Relaxed structures: Fm-3m CoSi2(111) on P63mc CdS(11-20)

4 cells of CoSi2(111) on 1 of CdS(11-20), with [1-21] along [0001]; the film is strained by +4.0% and −4.3% in the plane and +0.8% along its normal. The learned potential PET-MAD placed the film on the substrate, for up to three pairs of terminations. DFT then relaxed up to 6 Å on each side of the interface, with the rest of the substrate held and the rest of the film rigid, and the same atoms of each slab alone.

The interface (18 Cd, 16 Co, 18 S and 32 Si atoms), relaxed in r2SCAN+rVV10:
84
Lattice="6.7608 0 0 0 7.1867 0 0 0 43.2" pbc="T T F"
S 0.743 2.268 6.937
S 4.123 4.918 6.941
Cd 3.047 2.802 7.556
Cd 6.428 4.382 7.556
Cd 6.753 1.165 9.059
Cd 3.371 6.02 9.062
S 4.187 1.238 9.159
S 0.806 5.948 9.159
S 0.809 2.373 11.18
S 4.19 4.813 11.182
Cd 3.357 2.417 11.252
Cd 6.738 4.767 11.252
Cd 0.003 1.198 13.278
S 4.223 1.198 13.278
S 0.842 5.989 13.278
Cd 3.383 5.989 13.278
S 0.842 2.396 15.352
Cd 3.383 2.396 15.352
Cd 0.003 4.791 15.352
S 4.223 4.791 15.352
Cd 0.003 1.198 17.427
S 4.223 1.198 17.427
S 0.842 5.989 17.427
Cd 3.383 5.989 17.427
S 0.834 2.398 19.492
Cd 3.368 2.41 19.486
S 4.214 4.79 19.492
Cd 6.748 4.777 19.487
S 4.217 1.178 21.534
Cd 6.719 1.173 21.536
S 0.836 6.012 21.534
Cd 3.339 6.016 21.535
S 1.009 2.534 23.402
S 4.389 4.657 23.401
Cd 3.545 2.215 23.719
Cd 0.165 4.977 23.719
Si 0.943 2.643 25.656
Si 4.323 4.552 25.655
Si 4.38 0.872 25.833
Si 1 6.324 25.832
Co 3.175 2.704 26.35
Co 6.555 4.492 26.349
Co 6.546 0.898 26.492
Co 3.166 6.298 26.492
Si 5.37 2.733 27.137
Si 1.989 4.463 27.137
Si 1.993 0.937 27.168
Si 5.373 6.258 27.168
Si 6.561 0.91 28.746
Si 3.186 2.71 28.67
Si 6.567 4.487 28.67
Si 3.18 6.287 28.746
Co 5.367 2.714 29.446
Co 1.987 4.483 29.446
Co 1.996 0.917 29.461
Co 5.377 6.28 29.461
Si 4.187 0.909 30.223
Si 0.786 2.707 30.228
Si 4.166 4.49 30.228
Si 0.807 6.287 30.223
Si 1.958 0.903 31.748
Si 5.338 2.7 31.748
Si 1.958 4.497 31.748
Si 5.338 6.293 31.748
Co 4.131 0.903 32.539
Co 0.751 2.7 32.539
Co 4.131 4.497 32.539
Co 0.751 6.293 32.539
Si 6.319 0.904 33.337
Si 2.938 2.701 33.337
Si 6.319 4.497 33.337
Si 2.938 6.294 33.337
Si 4.146 0.906 34.837
Si 0.766 2.702 34.837
Si 4.146 4.499 34.837
Si 0.766 6.296 34.837
Co 6.348 0.905 35.633
Co 2.968 2.701 35.633
Co 6.348 4.498 35.633
Co 2.968 6.295 35.633
Si 1.777 0.907 36.273
Si 5.158 2.703 36.273
Si 1.777 4.5 36.273
Si 5.158 6.297 36.273

The strained slab of Fm-3m CoSi2(111) alone (16 Co and 32 Si atoms), relaxed in r2SCAN+rVV10:
48
Lattice="6.7608 0 0 0 7.1867 0 0 0 24" pbc="T T F"
Si 4.391 0.905 6.739
Si 1.01 2.701 6.739
Si 4.391 4.498 6.739
Si 1.01 6.295 6.739
Co 6.586 0.905 7.393
Co 3.205 2.701 7.393
Co 6.586 4.498 7.393
Co 3.205 6.295 7.393
Si 2.025 0.905 8.164
Si 5.405 2.701 8.164
Si 2.025 4.498 8.164
Si 5.405 6.295 8.164
Si 6.59 0.905 9.685
Si 3.209 2.701 9.685
Si 6.59 4.498 9.685
Si 3.209 6.295 9.685
Co 2.018 0.905 10.459
Co 5.398 2.701 10.459
Co 2.018 4.498 10.459
Co 5.398 6.295 10.459
Si 4.206 0.905 11.221
Si 0.826 2.701 11.221
Si 4.206 4.498 11.221
Si 0.826 6.295 11.221
Si 1.968 0.905 12.749
Si 5.348 2.702 12.749
Si 1.968 4.498 12.749
Si 5.348 6.295 12.749
Co 4.141 0.905 13.54
Co 0.761 2.702 13.54
Co 4.141 4.498 13.54
Co 0.761 6.295 13.54
Si 6.329 0.905 14.338
Si 2.948 2.702 14.338
Si 6.329 4.499 14.338
Si 2.948 6.295 14.338
Si 4.156 0.907 15.838
Si 0.775 2.704 15.838
Si 4.156 4.501 15.838
Si 0.775 6.297 15.838
Co 6.358 0.906 16.634
Co 2.978 2.703 16.634
Co 6.358 4.5 16.634
Co 2.978 6.296 16.634
Si 1.787 0.908 17.274
Si 5.167 2.705 17.274
Si 1.787 4.502 17.274
Si 5.167 6.298 17.274
